Relaxed structures: Fm-3m CdF2(110) on Pm-3m Sr3BiN(110)

2 cells of CdF2(110) on 1 of Sr3BiN(110), with [001] along [001]; the film is strained by −3.1% and −3.1% in the plane and +3.8% along its normal. The learned potential PET-MAD placed the film on the substrate, for up to three pairs of terminations. DFT then relaxed up to 6 Å on each side of the interface, with the rest of the substrate held and the rest of the film rigid, and the same atoms of each slab alone.

The interface (6 Bi, 20 Cd, 40 F, 6 N and 18 Sr atoms), relaxed in r2SCAN+rVV10:
90
Lattice="5.2091 0 0 0 7.3668 0 0 0 56" pbc="T T F"
Sr 2.605 2.093 7.332
N 2.601 0.215 8.725
Sr 0.003 7.148 8.656
Bi 0.001 3.574 8.863
Sr 2.607 5.397 10.392
Sr 2.605 1.712 10.741
Bi 0 0 12.418
Sr 0 3.683 12.418
N 2.605 3.683 12.418
Sr 2.605 1.842 14.26
Sr 2.605 5.525 14.26
Sr 0 0 16.102
N 2.605 0 16.102
Bi 0 3.683 16.102
Sr 2.605 1.842 17.944
Sr 2.605 5.525 17.944
Bi 0 0 19.785
Sr 0 3.683 19.785
N 2.605 3.683 19.785
Sr 2.605 1.842 21.627
Sr 2.605 5.525 21.627
Sr 0.001 0.026 23.421
N 2.606 0.002 23.429
Bi 0 3.674 23.389
Sr 2.604 5.423 25.24
Sr 2.61 1.66 25.496
N 2.594 3.698 26.862
Sr 0.006 3.416 26.997
Bi 0.013 7.215 27.051
Sr 2.638 5.01 29.004
F 5.059 4.281 29.127
Cd 5.203 0.381 29.854
F 2.221 3.288 30.694
F 1.351 6.122 30.838
F 3.959 6.129 30.919
Cd 0.164 4.128 31.229
F 4.64 1.924 31.409
Cd 2.842 2.488 32.77
Cd 2.718 6.171 32.778
F 1.619 0.697 32.866
F 1.457 4.317 33.002
F 4.063 4.349 32.973
F 4.179 6.384 34.588
F 4.195 2.373 34.657
Cd 0.407 0.687 34.876
F 1.655 2.549 34.863
Cd 0.232 4.359 34.889
F 1.63 6.165 34.861
F 1.603 0.678 36.794
F 4.25 0.678 36.793
Cd 2.927 2.519 36.794
F 1.603 4.361 36.794
F 4.25 4.362 36.793
Cd 2.927 6.202 36.794
Cd 0.322 0.677 38.769
F 1.645 2.52 38.767
F 4.208 2.52 38.769
Cd 0.322 4.361 38.769
F 1.645 6.203 38.767
F 4.208 6.203 38.769
F 1.603 0.678 40.744
F 4.25 0.678 40.742
Cd 2.927 2.519 40.743
F 1.603 4.361 40.744
F 4.25 4.362 40.742
Cd 2.927 6.202 40.743
Cd 0.322 0.677 42.718
F 1.645 2.52 42.717
F 4.208 2.52 42.718
Cd 0.322 4.361 42.718
F 1.645 6.203 42.717
F 4.208 6.203 42.718
F 1.599 0.677 44.691
F 4.253 0.677 44.69
Cd 2.926 2.519 44.659
F 1.599 4.361 44.691
F 4.253 4.361 44.69
Cd 2.926 6.202 44.659
F 1.633 2.519 46.614
F 4.22 2.519 46.616
F 1.633 6.203 46.614
F 4.22 6.202 46.616
Cd 0.322 0.677 46.738
Cd 0.322 4.361 46.738
Cd 2.925 2.521 48.483
Cd 2.925 6.205 48.483
F 1.649 0.68 48.672
F 4.2 0.678 48.665
F 1.649 4.363 48.672
F 4.2 4.362 48.665

The strained slab of Fm-3m CdF2(110) alone (20 Cd and 40 F atoms), relaxed in r2SCAN+rVV10:
60
Lattice="5.2091 0 0 0 7.3668 0 0 0 32" pbc="T T F"
F 1.596 2.519 7.099
F 4.255 2.519 7.096
F 1.596 6.203 7.098
F 4.256 6.203 7.097
Cd 0.321 0.677 7.279
Cd 0.321 4.361 7.277
Cd 2.926 2.518 9.033
Cd 2.926 6.201 9.033
F 1.614 0.677 9.138
F 4.237 0.676 9.137
F 1.613 4.359 9.137
F 4.238 4.36 9.137
Cd 0.321 0.676 11.099
F 1.65 2.518 11.064
F 4.201 2.518 11.064
Cd 0.321 4.359 11.099
F 1.65 6.201 11.063
F 4.201 6.201 11.063
F 1.602 0.676 13.039
F 4.248 0.676 13.037
Cd 2.925 2.517 13.039
F 1.602 4.36 13.039
F 4.248 4.36 13.037
Cd 2.925 6.201 13.039
Cd 0.321 0.676 15.013
F 1.643 2.518 15.012
F 4.206 2.518 15.013
Cd 0.321 4.359 15.013
F 1.643 6.202 15.012
F 4.206 6.201 15.013
F 1.602 0.676 16.988
F 4.248 0.676 16.986
Cd 2.925 2.517 16.988
F 1.602 4.36 16.988
F 4.248 4.36 16.986
Cd 2.925 6.201 16.988
Cd 0.321 0.676 18.962
F 1.643 2.518 18.961
F 4.206 2.518 18.962
Cd 0.321 4.359 18.962
F 1.643 6.202 18.961
F 4.206 6.201 18.962
F 1.597 0.676 20.935
F 4.252 0.675 20.934
Cd 2.925 2.517 20.904
F 1.597 4.359 20.935
F 4.252 4.359 20.934
Cd 2.925 6.201 20.904
F 1.631 2.518 22.859
F 4.218 2.517 22.861
F 1.631 6.201 22.859
F 4.218 6.201 22.861
Cd 0.321 0.676 22.982
Cd 0.321 4.359 22.982
Cd 2.923 2.519 24.728
Cd 2.923 6.203 24.728
F 1.647 0.678 24.916
F 4.198 0.676 24.909
F 1.647 4.362 24.916
F 4.198 4.36 24.909
